Relaxed structures from a DFT study of an adlayer of acac on Ru/Si-terminated CsCl-type RuSi(110)

They can include metastable forms and reference structures, such as a clean host or a free molecule. Learned potentials proposed many of the starting structures, and made any amorphous part.

A slab (C5H7O2Ru32Si32), relaxed in rev-vdW-DF2 with the first 32 atoms held:
78
Lattice="10.1525 0 0 -3.3842 9.5719 0 0 0 27.5" pbc="T T F"
Ru 0.846 1.196 6
Si 3.384 1.196 6
Ru 5.922 1.196 6
Si 8.46 1.196 6
Si 0 3.59 6
Ru 2.538 3.59 6
Si 5.076 3.59 6
Ru 7.614 3.59 6
Ru -0.846 5.982 6
Si 1.692 5.982 6
Ru 4.23 5.982 6
Si 6.768 5.982 6
Si -1.692 8.375 6
Ru 0.846 8.375 6
Si 3.384 8.375 6
Ru 5.922 8.375 6
Si 0 0 8.072
Ru 2.538 0 8.072
Si 5.076 0 8.072
Ru 7.614 0 8.072
Ru -0.846 2.393 8.072
Si 1.692 2.393 8.072
Ru 4.23 2.393 8.072
Si 6.768 2.393 8.072
Si -1.692 4.786 8.072
Ru 0.846 4.786 8.072
Si 3.384 4.786 8.072
Ru 5.922 4.786 8.072
Ru -2.538 7.179 8.072
Si 0 7.179 8.072
Ru 2.538 7.179 8.072
Si 5.076 7.179 8.072
Ru 0.841 1.173 10.076
Ru 5.882 1.199 10.071
Ru 2.554 3.551 10.089
Ru 7.619 3.608 10.068
Ru -0.845 5.995 10.075
Ru 4.245 5.955 10.131
Ru 0.831 8.373 10.075
Ru 5.918 8.367 10.087
Si 3.364 1.182 10.183
Si 8.445 1.22 10.189
Si 0.007 3.595 10.154
Si 1.698 5.979 10.181
Si 6.78 5.987 10.162
Si -1.697 8.362 10.172
Si 3.386 8.387 10.162
Si 5.088 3.57 10.274
Ru 7.617 0.022 12.104
Ru -0.782 2.416 12.114
Ru 0.818 4.787 12.108
Ru 7.599 7.144 12.119
Ru 2.506 7.25 12.101
Ru -0.875 9.542 12.117
Si 5.081 0.048 12.19
Ru 4.226 2.384 12.235
Si -0.013 7.164 12.243
Si 5.076 7.201 12.233
Si 6.758 9.568 12.236
Si 1.746 2.429 12.266
Ru 5.922 4.698 12.251
Si 8.417 4.737 12.324
Si 3.265 4.886 12.512
Si 6.978 2.457 12.699
O 3.745 5.128 14.137
C 4.974 4.406 14.25
O 6.758 2.056 14.411
C 4.559 2.968 14.427
C 5.464 1.941 14.723
H 3.575 2.854 14.897
H 2.17 9.401 15.1
H 6.011 6.044 15.215
C 5.807 4.979 15.385
C 5.116 0.741 15.536
H 6.761 4.447 15.485
H 4.032 0.623 15.649
H 5.24 4.875 16.331
H 5.57 0.867 16.535

A slab (C5H7O2Ru32Si32), relaxed in rev-vdW-DF2 with the first 32 atoms held:
78
Lattice="10.1525 0 0 -3.3842 9.5719 0 0 0 27.5" pbc="T T F"
Ru 0.846 1.196 6
Si 3.384 1.196 6
Ru 5.922 1.196 6
Si 8.46 1.196 6
Si 0 3.59 6
Ru 2.538 3.59 6
Si 5.076 3.59 6
Ru 7.614 3.59 6
Ru -0.846 5.982 6
Si 1.692 5.982 6
Ru 4.23 5.982 6
Si 6.768 5.982 6
Si -1.692 8.375 6
Ru 0.846 8.375 6
Si 3.384 8.375 6
Ru 5.922 8.375 6
Si 0 0 8.072
Ru 2.538 0 8.072
Si 5.076 0 8.072
Ru 7.614 0 8.072
Ru -0.846 2.393 8.072
Si 1.692 2.393 8.072
Ru 4.23 2.393 8.072
Si 6.768 2.393 8.072
Si -1.692 4.786 8.072
Ru 0.846 4.786 8.072
Si 3.384 4.786 8.072
Ru 5.922 4.786 8.072
Ru -2.538 7.179 8.072
Si 0 7.179 8.072
Ru 2.538 7.179 8.072
Si 5.076 7.179 8.072
Ru 0.846 1.204 10.091
Ru 5.875 1.211 10.098
Ru 2.581 3.563 10.125
Ru 7.613 3.621 10.065
Ru -0.846 5.998 10.082
Ru 4.264 5.958 10.112
Ru 0.851 8.371 10.091
Ru 5.918 8.382 10.08
Si 3.374 1.194 10.201
Si 8.437 1.221 10.198
Si -0.016 3.587 10.172
Si 1.68 5.99 10.181
Si 6.777 5.978 10.194
Si -1.693 8.374 10.16
Si 3.386 8.372 10.174
Si 5.114 3.561 10.255
Ru 7.597 0.009 12.114
Ru -0.848 2.402 12.139
Ru 0.812 4.777 12.111
Ru -2.542 7.206 12.113
Ru 2.554 7.167 12.125
Ru -0.857 9.543 12.116
Si 5.081 0.001 12.166
Ru 5.98 4.73 12.21
Si 3.32 4.796 12.163
Si 5.08 7.211 12.231
Si 10.136 0.009 12.262
Si 1.674 2.377 12.259
Ru 4.226 2.421 12.335
Si 8.457 4.768 12.251
Si 0.002 7.155 12.282
Si 6.853 2.376 12.755
O 5.572 4.974 14.338
O 6.431 2.178 14.429
C 5.069 1.933 14.45
C 4.142 3.044 14.485
H 3.179 2.794 14.941
C 4.675 4.338 14.929
H 1.915 9.394 14.887
H 3.649 0.458 15.179
C 4.721 0.691 15.232
H 3.071 5.173 16.036
C 4.127 4.9 16.207
H 5.003 0.875 16.285
H 4.689 5.794 16.5
H 4.141 4.15 17.012

A slab (C5H7O2Ru32Si32), relaxed in rev-vdW-DF2 with the first 32 atoms held:
78
Lattice="10.1525 0 0 -3.3842 9.5719 0 0 0 27.5" pbc="T T F"
Ru 0.846 1.196 6
Si 3.384 1.196 6
Ru 5.922 1.196 6
Si 8.46 1.196 6
Si 0 3.59 6
Ru 2.538 3.59 6
Si 5.076 3.59 6
Ru 7.614 3.59 6
Ru -0.846 5.982 6
Si 1.692 5.982 6
Ru 4.23 5.982 6
Si 6.768 5.982 6
Si -1.692 8.375 6
Ru 0.846 8.375 6
Si 3.384 8.375 6
Ru 5.922 8.375 6
Si 0 0 8.072
Ru 2.538 0 8.072
Si 5.076 0 8.072
Ru 7.614 0 8.072
Ru -0.846 2.393 8.072
Si 1.692 2.393 8.072
Ru 4.23 2.393 8.072
Si 6.768 2.393 8.072
Si -1.692 4.786 8.072
Ru 0.846 4.786 8.072
Si 3.384 4.786 8.072
Ru 5.922 4.786 8.072
Ru -2.538 7.179 8.072
Si 0 7.179 8.072
Ru 2.538 7.179 8.072
Si 5.076 7.179 8.072
Ru 5.909 1.199 10.086
Ru 2.534 3.575 10.066
Ru 7.597 3.592 10.071
Ru -0.884 5.995 10.101
Ru 4.231 5.979 10.079
Ru 0.85 8.366 10.061
Ru 5.95 8.354 10.098
Ru 0.849 1.176 10.232
Si 3.405 1.195 10.207
Si 8.454 1.228 10.211
Si -0.007 3.597 10.175
Si 5.066 3.594 10.16
Si 1.715 5.977 10.161
Si 6.753 5.978 10.189
Si -1.676 8.386 10.235
Si 3.392 8.373 10.155
Ru 4.229 2.443 12.131
Ru 9.216 2.541 12.138
Ru 0.879 4.799 12.087
Ru 5.888 4.776 12.119
Ru 2.583 7.193 12.118
Ru 4.201 9.547 12.094
Si 8.415 4.811 12.214
Ru -2.514 7.188 12.201
Si 0.103 7.15 12.151
Ru -0.688 9.472 12.214
Si 5.114 0.041 12.309
Si 1.748 2.373 12.31
Si 6.764 2.377 12.261
Si 3.366 4.815 12.313
Si 5.089 7.165 12.256
Si 6.67 9.52 12.289
O 0.665 2.076 13.691
C 0.519 0.658 14.03
C 1.885 0.101 14.313
O -2.284 7.413 14.309
C -1.383 8.286 14.625
H 2.546 0.765 14.887
H 8.721 1.013 14.898
C 9.68 0.546 15.173
H 0.103 6.812 15.159
H 6.113 9.058 15.402
C -0.259 7.793 15.499
H 0.575 8.505 15.54
H -0.075 1.046 16.073
H -0.664 7.66 16.517

A slab (C5H7O2Ru32Si32), relaxed in rev-vdW-DF2 with the first 32 atoms held:
78
Lattice="10.1525 0 0 -3.3842 9.5719 0 0 0 27.5" pbc="T T F"
Ru 0.846 1.196 6
Si 3.384 1.196 6
Ru 5.922 1.196 6
Si 8.46 1.196 6
Si 0 3.59 6
Ru 2.538 3.59 6
Si 5.076 3.59 6
Ru 7.614 3.59 6
Ru -0.846 5.982 6
Si 1.692 5.982 6
Ru 4.23 5.982 6
Si 6.768 5.982 6
Si -1.692 8.375 6
Ru 0.846 8.375 6
Si 3.384 8.375 6
Ru 5.922 8.375 6
Si 0 0 8.072
Ru 2.538 0 8.072
Si 5.076 0 8.072
Ru 7.614 0 8.072
Ru -0.846 2.393 8.072
Si 1.692 2.393 8.072
Ru 4.23 2.393 8.072
Si 6.768 2.393 8.072
Si -1.692 4.786 8.072
Ru 0.846 4.786 8.072
Si 3.384 4.786 8.072
Ru 5.922 4.786 8.072
Ru -2.538 7.179 8.072
Si 0 7.179 8.072
Ru 2.538 7.179 8.072
Si 5.076 7.179 8.072
Ru 0.846 1.212 10.082
Ru 5.956 1.172 10.112
Ru 2.544 3.585 10.091
Ru 7.61 3.596 10.08
Ru -0.846 5.989 10.092
Ru 4.183 5.997 10.098
Ru 0.888 8.348 10.125
Ru 5.921 8.407 10.065
Si 3.372 1.205 10.18
Si 8.469 1.191 10.194
Si -0.001 3.588 10.16
Si 5.078 3.586 10.174
Si 1.682 5.98 10.201
Si 6.744 6.007 10.199
Si -1.708 8.373 10.172
Si 3.422 8.347 10.256
Ru -0.851 2.42 12.113
Ru 4.247 2.381 12.125
Ru 0.835 4.756 12.117
Ru 5.904 4.795 12.114
Ru -2.54 7.188 12.139
Ru -0.881 9.563 12.11
Si 5.011 0.01 12.161
Si 6.772 2.425 12.231
Si 3.389 4.787 12.167
Ru 4.288 9.516 12.211
Si 1.694 2.369 12.282
Si 8.444 4.795 12.262
Si -0.019 7.163 12.26
Ru 2.532 7.208 12.334
Si 6.764 9.554 12.251
Si 5.161 7.163 12.756
O 7.26 0.188 14.339
O 4.737 6.965 14.43
C 3.375 6.72 14.452
C 2.447 7.829 14.486
H 3.61 4.608 14.89
H 1.483 7.577 14.94
C 2.973 9.126 14.925
H 1.958 5.241 15.177
C 3.029 5.476 15.233
H 4.735 0.391 16.001
C 5.791 0.128 16.19
H 3.307 5.66 16.287
H 6.342 1.029 16.48
H 2.414 8.96 17.004

A slab (C10H14O4Ru32Si32), relaxed in rev-vdW-DF2 with the first 32 atoms held:
92
Lattice="10.1525 0 0 -3.3842 9.5719 0 0 0 27.5" pbc="T T F"
Ru 0.846 1.196 6
Si 3.384 1.196 6
Ru 5.922 1.196 6
Si 8.46 1.196 6
Si 0 3.59 6
Ru 2.538 3.59 6
Si 5.076 3.59 6
Ru 7.614 3.59 6
Ru -0.846 5.982 6
Si 1.692 5.982 6
Ru 4.23 5.982 6
Si 6.768 5.982 6
Si -1.692 8.375 6
Ru 0.846 8.375 6
Si 3.384 8.375 6
Ru 5.922 8.375 6
Si 0 0 8.072
Ru 2.538 0 8.072
Si 5.076 0 8.072
Ru 7.614 0 8.072
Ru -0.846 2.393 8.072
Si 1.692 2.393 8.072
Ru 4.23 2.393 8.072
Si 6.768 2.393 8.072
Si -1.692 4.786 8.072
Ru 0.846 4.786 8.072
Si 3.384 4.786 8.072
Ru 5.922 4.786 8.072
Ru -2.538 7.179 8.072
Si 0 7.179 8.072
Ru 2.538 7.179 8.072
Si 5.076 7.179 8.072
Ru 0.846 1.197 10.047
Ru 2.498 3.583 10.048
Ru 4.23 5.982 10.041
Ru 5.963 8.382 10.048
Si 3.389 1.221 10.148
Ru 5.922 1.197 10.072
Si 8.456 1.172 10.148
Ru 7.588 3.622 10.144
Ru -0.846 5.983 10.111
Ru 0.873 8.343 10.144
Si -0.017 3.579 10.174
Si 5.042 3.609 10.176
Si 1.718 5.956 10.249
Si 6.743 6.009 10.25
Si -1.676 8.387 10.174
Si 3.418 8.356 10.175
Ru 2.523 0.101 12.078
Ru 9.322 2.292 12.078
Ru 4.243 2.432 12.099
Ru 4.218 9.533 12.099
Si 5.1 0.045 12.214
Si 6.745 2.349 12.214
Si 1.718 2.438 12.19
Ru 0.894 4.741 12.203
Ru 7.566 7.224 12.203
Si 6.742 9.527 12.19
Ru 5.947 4.881 12.251
Ru 2.513 7.084 12.251
Si -1.541 4.712 12.369
Si -0.151 7.253 12.369
Si 3.568 4.83 12.786
Si 4.892 7.135 12.786
O 8.159 4.409 14.005
O 0.302 7.557 14.004
C 6.95 5.142 14.224
C 1.51 6.823 14.224
C 1.061 5.395 14.376
C 7.399 6.571 14.377
O 3.247 4.451 14.482
O 5.213 7.514 14.483
C 1.927 4.343 14.69
C 6.532 7.622 14.692
H 0.05 5.279 14.789
H -1.743 6.687 14.789
H 9.859 0.162 15.094
H 1.983 2.231 15.091
H 5.961 3.522 15.271
H 2.499 8.444 15.271
C 6.232 4.573 15.433
C 2.228 7.392 15.433
H 0.414 3.034 15.487
C 1.507 3.146 15.478
C 6.952 8.819 15.481
H -2.108 8.932 15.49
H 5.318 5.137 15.652
H 3.142 6.829 15.653
H 6.91 4.634 16.306
H 1.55 7.331 16.306
H 1.864 3.282 16.515
H 6.595 8.682 16.517

A slab (C10H14O4Ru32Si32), relaxed in rev-vdW-DF2 with the first 32 atoms held:
92
Lattice="10.1525 0 0 -3.3842 9.5719 0 0 0 27.5" pbc="T T F"
Ru 0.846 1.196 6
Si 3.384 1.196 6
Ru 5.922 1.196 6
Si 8.46 1.196 6
Si 0 3.59 6
Ru 2.538 3.59 6
Si 5.076 3.59 6
Ru 7.614 3.59 6
Ru -0.846 5.982 6
Si 1.692 5.982 6
Ru 4.23 5.982 6
Si 6.768 5.982 6
Si -1.692 8.375 6
Ru 0.846 8.375 6
Si 3.384 8.375 6
Ru 5.922 8.375 6
Si 0 0 8.072
Ru 2.538 0 8.072
Si 5.076 0 8.072
Ru 7.614 0 8.072
Ru -0.846 2.393 8.072
Si 1.692 2.393 8.072
Ru 4.23 2.393 8.072
Si 6.768 2.393 8.072
Si -1.692 4.786 8.072
Ru 0.846 4.786 8.072
Si 3.384 4.786 8.072
Ru 5.922 4.786 8.072
Ru -2.538 7.179 8.072
Si 0 7.179 8.072
Ru 2.538 7.179 8.072
Si 5.076 7.179 8.072
Ru 0.795 1.232 10.125
Ru 5.871 1.232 10.125
Ru 2.56 3.594 10.099
Ru 7.637 3.594 10.099
Ru -0.804 5.964 10.099
Ru 4.273 5.964 10.099
Si -1.691 8.367 10.144
Ru 0.849 8.374 10.074
Si 3.385 8.367 10.144
Ru 5.926 8.374 10.074
Si 3.35 1.211 10.207
Si 8.426 1.211 10.207
Si 0.01 3.564 10.239
Si 5.086 3.564 10.239
Si 1.692 5.979 10.187
Si 6.768 5.979 10.187
Si 3.341 4.811 12.123
Si 8.417 4.811 12.123
Ru -2.515 7.187 12.101
Ru 2.561 7.187 12.101
Ru -0.871 9.531 12.096
Ru 4.205 9.531 12.096
Ru 0.859 4.737 12.198
Ru 5.935 4.737 12.198
Si 1.661 9.554 12.162
Si 6.738 9.554 12.162
Si 0.015 7.182 12.266
Si 5.091 7.182 12.266
Ru 4.174 2.428 12.351
Ru 9.25 2.428 12.351
Si 1.697 2.302 12.657
Si 6.773 2.302 12.657
C -0.049 1.913 14.429
C 5.027 1.912 14.43
O 1.32 2.096 14.36
O 6.396 2.097 14.361
O 0.603 4.917 14.371
O 5.678 4.917 14.371
C -0.924 3.062 14.508
C 4.152 3.061 14.508
C -0.376 4.351 14.912
C 4.7 4.351 14.913
H -3.287 9.367 14.88
H 1.79 9.367 14.88
H 3.191 2.841 14.978
H 8.267 2.842 14.978
H 3.561 0.514 15.201
H 8.637 0.515 15.2
C 4.645 0.692 15.232
C 9.721 0.693 15.232
H 3.036 5.373 15.715
H 8.112 5.373 15.714
C -1.046 5.039 16.067
C 4.031 5.038 16.068
H -0.124 0.872 16.28
H 4.953 0.872 16.28
H -0.465 5.915 16.38
H 4.612 5.913 16.381
H -1.216 4.354 16.91
H 3.861 4.352 16.911

A slab (C10H14O4Ru32Si32), relaxed in rev-vdW-DF2 with the first 32 atoms held:
92
Lattice="10.1525 0 0 -3.3842 9.5719 0 0 0 27.5" pbc="T T F"
Ru 0.846 1.196 6
Si 3.384 1.196 6
Ru 5.922 1.196 6
Si 8.46 1.196 6
Si 0 3.59 6
Ru 2.538 3.59 6
Si 5.076 3.59 6
Ru 7.614 3.59 6
Ru -0.846 5.982 6
Si 1.692 5.982 6
Ru 4.23 5.982 6
Si 6.768 5.982 6
Si -1.692 8.375 6
Ru 0.846 8.375 6
Si 3.384 8.375 6
Ru 5.922 8.375 6
Si 0 0 8.072
Ru 2.538 0 8.072
Si 5.076 0 8.072
Ru 7.614 0 8.072
Ru -0.846 2.393 8.072
Si 1.692 2.393 8.072
Ru 4.23 2.393 8.072
Si 6.768 2.393 8.072
Si -1.692 4.786 8.072
Ru 0.846 4.786 8.072
Si 3.384 4.786 8.072
Ru 5.922 4.786 8.072
Ru -2.538 7.179 8.072
Si 0 7.179 8.072
Ru 2.538 7.179 8.072
Si 5.076 7.179 8.072
Ru 0.798 1.201 10.074
Ru 5.875 1.201 10.075
Ru 2.545 3.576 10.065
Ru 7.622 3.576 10.065
Ru -0.81 5.964 10.105
Ru 4.266 5.964 10.106
Si -1.693 8.372 10.147
Ru 0.837 8.369 10.059
Si 3.383 8.372 10.147
Ru 5.913 8.369 10.059
Si 3.352 1.208 10.183
Si 8.429 1.208 10.183
Si 0.004 3.583 10.244
Si 5.08 3.583 10.245
Si 1.726 5.982 10.168
Si 6.803 5.982 10.168
Ru 2.506 7.221 12.09
Ru 7.583 7.221 12.09
Ru -0.861 9.55 12.077
Ru 4.215 9.55 12.077
Si 5.053 0.018 12.169
Si 10.129 0.018 12.169
Ru -0.808 2.401 12.226
Ru 4.268 2.401 12.226
Ru 0.828 4.726 12.231
Ru 5.905 4.726 12.231
Si 0.004 7.188 12.229
Si 5.081 7.188 12.229
Si 1.873 2.448 12.592
Si 6.949 2.447 12.592
Si 3.255 4.878 12.609
Si 8.331 4.878 12.608
O -1.238 5.149 14.198
O 3.839 5.15 14.198
O 1.685 1.974 14.31
O 6.761 1.973 14.309
C -0.02 4.405 14.276
C 5.057 4.405 14.275
C -0.472 2.973 14.406
C 4.604 2.974 14.406
C 0.388 1.893 14.632
C 5.463 1.893 14.63
H 3.632 2.873 14.902
H 8.708 2.871 14.901
H -2.946 9.347 15.019
H 2.13 9.348 15.02
H 1.047 5.988 15.293
H 6.123 5.988 15.295
C 0.001 0.696 15.437
C 5.076 0.697 15.436
C 0.817 4.923 15.429
C 5.893 4.923 15.43
H 3.985 0.598 15.508
H 9.062 0.598 15.509
H 1.766 4.379 15.514
H 6.842 4.38 15.515
H 0.244 4.801 16.369
H 5.319 4.801 16.369
H 0.418 0.823 16.453
H 5.492 0.826 16.452

A slab (C10H14O4Ru32Si32), relaxed in rev-vdW-DF2 with the first 32 atoms held:
92
Lattice="10.1525 0 0 -3.3842 9.5719 0 0 0 27.5" pbc="T T F"
Ru 0.846 1.196 6
Si 3.384 1.196 6
Ru 5.922 1.196 6
Si 8.46 1.196 6
Si 0 3.59 6
Ru 2.538 3.59 6
Si 5.076 3.59 6
Ru 7.614 3.59 6
Ru -0.846 5.982 6
Si 1.692 5.982 6
Ru 4.23 5.982 6
Si 6.768 5.982 6
Si -1.692 8.375 6
Ru 0.846 8.375 6
Si 3.384 8.375 6
Ru 5.922 8.375 6
Si 0 0 8.072
Ru 2.538 0 8.072
Si 5.076 0 8.072
Ru 7.614 0 8.072
Ru -0.846 2.393 8.072
Si 1.692 2.393 8.072
Ru 4.23 2.393 8.072
Si 6.768 2.393 8.072
Si -1.692 4.786 8.072
Ru 0.846 4.786 8.072
Si 3.384 4.786 8.072
Ru 5.922 4.786 8.072
Ru -2.538 7.179 8.072
Si 0 7.179 8.072
Ru 2.538 7.179 8.072
Si 5.076 7.179 8.072
Ru 0.81 1.217 10.081
Ru 5.865 1.226 10.12
Ru 2.579 3.592 10.094
Ru 7.626 3.589 10.076
Ru -0.818 5.965 10.125
Ru 4.269 5.971 10.095
Si -1.687 8.386 10.139
Ru 0.856 8.369 10.076
Ru 5.913 8.381 10.053
Si 3.353 1.22 10.198
Si 8.423 1.202 10.184
Si 5.101 3.573 10.232
Si 1.7 5.985 10.171
Si 6.789 5.976 10.18
Si 3.381 8.356 10.151
Si -0.007 3.564 10.254
Ru 2.539 7.149 12.112
Ru -2.566 7.271 12.076
Ru 4.194 9.525 12.082
Ru -0.844 9.557 12.091
Si 10.13 0.035 12.18
Ru 9.285 2.373 12.239
Ru 0.815 4.678 12.233
Si 3.284 4.775 12.196
Ru 5.939 4.776 12.177
Si 0.025 7.183 12.239
Si 5.078 7.194 12.215
Si 1.668 9.553 12.155
Ru 4.24 2.445 12.348
Si 8.377 4.888 12.435
Si 6.854 2.369 12.603
Si 1.787 2.371 12.668
O -1.382 5.188 14.084
C -0.159 4.448 14.222
O 6.522 2.084 14.305
O 5.747 4.966 14.309
C 5.155 1.895 14.409
O 1.529 1.995 14.39
C -0.625 3.028 14.403
C 4.294 3.054 14.491
C 0.207 1.93 14.642
H 8.537 2.952 14.868
H 1.94 9.353 14.87
H 3.356 2.839 15.01
C 4.936 4.287 14.966
H -3.18 9.384 15.044
H 3.71 0.492 15.209
C 4.793 0.677 15.223
H 0.924 6.048 15.209
C -0.225 0.744 15.444
C 0.647 5.001 15.386
H 8.832 0.668 15.484
H 1.561 4.409 15.529
H 5.115 0.866 16.264
H 0.037 4.943 16.308
C 4.639 4.714 16.375
H 3.586 5.037 16.435
H 0.165 0.869 16.47
H 5.292 5.546 16.661
H 4.758 3.871 17.072

A slab (C15H21O6Ru32Si32), relaxed in rev-vdW-DF2 with the first 32 atoms held:
106
Lattice="10.1525 0 0 -3.3842 9.5719 0 0 0 27.5" pbc="T T F"
Ru 0.846 1.196 6
Si 3.384 1.196 6
Ru 5.922 1.196 6
Si 8.46 1.196 6
Si 0 3.59 6
Ru 2.538 3.59 6
Si 5.076 3.59 6
Ru 7.614 3.59 6
Ru -0.846 5.982 6
Si 1.692 5.982 6
Ru 4.23 5.982 6
Si 6.768 5.982 6
Si -1.692 8.375 6
Ru 0.846 8.375 6
Si 3.384 8.375 6
Ru 5.922 8.375 6
Si 0 0 8.072
Ru 2.538 0 8.072
Si 5.076 0 8.072
Ru 7.614 0 8.072
Ru -0.846 2.393 8.072
Si 1.692 2.393 8.072
Ru 4.23 2.393 8.072
Si 6.768 2.393 8.072
Si -1.692 4.786 8.072
Ru 0.846 4.786 8.072
Si 3.384 4.786 8.072
Ru 5.922 4.786 8.072
Ru -2.538 7.179 8.072
Si 0 7.179 8.072
Ru 2.538 7.179 8.072
Si 5.076 7.179 8.072
Ru 0.868 8.383 10.045
Ru 5.89 1.235 10.125
Ru 2.546 3.588 10.118
Ru 7.62 3.595 10.108
Ru -0.855 5.987 10.093
Ru 4.246 5.952 10.053
Si 3.411 8.346 10.147
Ru 5.983 8.366 10.059
Si 3.368 1.2 10.172
Si 8.43 1.212 10.188
Ru 0.805 1.251 10.171
Si 0.006 3.591 10.222
Si 5.082 3.579 10.232
Si 1.679 6.006 10.195
Si 6.737 5.991 10.209
Si -1.666 8.363 10.165
Si 3.366 4.85 12.11
Si 8.446 4.79 12.072
Ru 2.589 7.202 12.116
Ru -0.811 9.518 12.093
Si 1.665 9.516 12.149
Ru 4.236 9.497 12.08
Si 6.694 9.532 12.104
Ru 0.838 4.809 12.194
Ru 5.894 4.8 12.208
Ru 7.603 7.199 12.242
Ru 4.205 2.392 12.294
Ru 9.248 2.461 12.326
Si 6.806 2.292 12.542
Si 1.742 2.369 12.491
Si 0.056 7.226 12.634
Si 5.1 7.246 12.755
H 7.687 6.295 13.859
O 1.344 2.046 14.186
C 5.129 1.77 14.348
C -0.044 1.921 14.263
O 6.48 2.002 14.252
C -0.87 3.128 14.424
O 0.837 4.798 14.359
C 4.203 2.871 14.474
O 5.773 4.67 14.45
O -0.125 7.327 14.484
C -2.481 7.164 14.628
O 5.307 7.326 14.589
H 1.962 9.224 14.82
H -3.256 9.458 14.846
H 3.245 2.6 14.921
C 4.706 4.16 14.884
H 8.347 2.936 14.959
C -0.089 4.224 14.968
H 8.637 0.566 15.096
C 9.715 0.773 15.145
H 3.729 0.351 15.158
C 4.808 0.546 15.169
C -1.211 7.45 15.182
C 6.405 7.33 15.266
H 3.373 5.733 15.395
C 3.903 4.91 15.914
H 5.129 0.756 16.208
H -0.159 1.024 16.189
H 3.158 4.27 16.401
C -0.289 4.533 16.43
H -1.352 4.737 16.632
C -0.965 7.982 16.568
H 0.333 5.385 16.731
H 4.568 5.361 16.661
C 6.192 7.523 16.744
H 0.118 8.037 16.732
H -1.38 9 16.667
H 5.116 7.606 16.93
H -0.013 3.649 17.029
H 6.679 8.432 17.117
H 6.598 6.671 17.312
H -1.42 7.357 17.346

A slab (C15H21O6Ru32Si32), relaxed in rev-vdW-DF2 with the first 32 atoms held:
106
Lattice="10.1525 0 0 -3.3842 9.5719 0 0 0 27.5" pbc="T T F"
Ru 0.846 1.196 6
Si 3.384 1.196 6
Ru 5.922 1.196 6
Si 8.46 1.196 6
Si 0 3.59 6
Ru 2.538 3.59 6
Si 5.076 3.59 6
Ru 7.614 3.59 6
Ru -0.846 5.982 6
Si 1.692 5.982 6
Ru 4.23 5.982 6
Si 6.768 5.982 6
Si -1.692 8.375 6
Ru 0.846 8.375 6
Si 3.384 8.375 6
Ru 5.922 8.375 6
Si 0 0 8.072
Ru 2.538 0 8.072
Si 5.076 0 8.072
Ru 7.614 0 8.072
Ru -0.846 2.393 8.072
Si 1.692 2.393 8.072
Ru 4.23 2.393 8.072
Si 6.768 2.393 8.072
Si -1.692 4.786 8.072
Ru 0.846 4.786 8.072
Si 3.384 4.786 8.072
Ru 5.922 4.786 8.072
Ru -2.538 7.179 8.072
Si 0 7.179 8.072
Ru 2.538 7.179 8.072
Si 5.076 7.179 8.072
Ru 5.94 8.394 10.034
Ru 0.8 1.238 10.119
Ru 2.557 3.589 10.1
Ru 7.627 3.612 10.112
Ru 4.252 5.945 10.062
Ru -0.806 5.979 10.094
Si -1.703 8.36 10.141
Ru 0.863 8.382 10.06
Si 3.336 1.206 10.187
Ru 5.893 1.25 10.171
Si 8.443 1.206 10.194
Si 0.017 3.572 10.234
Si 5.071 3.583 10.242
Si 1.706 5.98 10.174
Si 6.728 6.001 10.216
Si 3.424 8.342 10.168
Si 8.422 4.822 12.12
Ru 2.564 7.182 12.101
Ru 7.605 7.185 12.121
Ru -0.882 9.525 12.082
Si 1.63 9.519 12.104
Ru 4.282 9.488 12.108
Ru 0.865 4.768 12.184
Si 3.365 4.818 12.157
Ru 5.889 4.758 12.236
Si 6.738 9.531 12.169
Ru 4.162 2.402 12.327
Ru 9.266 2.45 12.316
Si 0.003 7.195 12.264
Si 6.806 2.307 12.489
Si 1.718 2.349 12.645
Si 5.096 7.184 12.854
O 6.466 1.821 14.159
C 5.093 1.655 14.295
O 1.323 2.212 14.34
O 0.589 4.996 14.33
C -0.052 2.012 14.374
C -0.944 3.154 14.438
O 5.885 4.618 14.404
C 4.266 2.842 14.462
O 4.738 7.203 14.567
H 1.863 9.107 14.777
H 8.254 2.925 14.92
C -0.319 4.382 14.929
H -3.212 9.507 14.85
H 3.335 2.638 15.003
C 5.021 3.962 15.022
H 7.257 7.101 14.999
H 3.648 0.257 15.137
C 4.732 0.443 15.124
H 8.666 0.58 15.115
C 9.741 0.801 15.179
C 5.321 7.392 15.754
C 6.68 7.333 15.905
H 5.066 0.639 16.161
H -0.136 0.995 16.235
C -0.73 4.842 16.293
H 8.325 4.956 16.316
C 4.813 4.225 16.487
H -0.265 5.801 16.545
H 3.327 7.274 16.485
H 3.795 4.624 16.631
C 4.286 7.706 16.8
O -1.422 7.906 16.844
H 5.549 4.946 16.86
H 4.14 8.798 16.872
H -0.469 4.071 17.039
C -2.641 7.759 17.019
H 4.867 3.282 17.053
H 4.547 7.331 17.795
C 6.943 8.055 18.398
H 6.216 8.881 18.368
H 6.426 7.179 18.819
H -2.377 8.332 19.055
